Relaxed crystal structures

LiAlGe2P4 (I-4), relaxed in r2SCAN+rVV10:
{"group": "I-4", "cell": {"a": 5.472, "c": 10.692}, "sites": [["Li", "2a", 0, 0, 0], ["Al", "2c", 0, 0.5, 0.25], ["Ge", "2b", 0, 0, 0.5], ["Ge", "2d", 0, 0.5, 0.75], ["P", "8g", 0.2569, 0.25, 0.1236]]}

CaGeP2 (Pna21), relaxed in r2SCAN+rVV10:
{"group": "Pna2_1", "cell": {"a": 6.033, "b": 9.902, "c": 6.068}, "sites": [["Ca", "4a", 0.0163, 0.6237, 0.995], ["Ge", "4a", 0.0614, 0.1259, 0.0655], ["P", "4a", 0.0004, 0.0933, 0.4399], ["P", "4a", 0.0669, 0.6596, 0.481]]}

SrGeP2 (Pna21), relaxed in r2SCAN+rVV10:
{"group": "Pna2_1", "cell": {"a": 6.23, "b": 10.168, "c": 6.264}, "sites": [["Sr", "4a", 0.013, 0.6235, 0.995], ["Ge", "4a", 0.0525, 0.126, 0.0599], ["P", "4a", 0.9979, 0.0864, 0.4244], ["P", "4a", 0.0861, 0.6671, 0.4812]]}

MgGeP2 (P41212), relaxed in r2SCAN+rVV10:
{"group": "P4_12_12", "cell": {"a": 6.665, "c": 8.226}, "sites": [["Mg", "4a", 0.8203, 0.8203, 0], ["Ge", "4a", 0.1803, 0.1803, 0], ["P", "8b", 0.3284, 0.2987, 0.7659]]}

LiInGe2P4 (I-4), relaxed in r2SCAN+rVV10:
{"group": "I-4", "cell": {"a": 5.644, "c": 10.674}, "sites": [["Li", "2a", 0, 0, 0], ["In", "2c", 0, 0.5, 0.25], ["Ge", "2b", 0, 0, 0.5], ["Ge", "2d", 0, 0.5, 0.75], ["P", "8g", 0.2728, 0.2382, 0.1178]]}
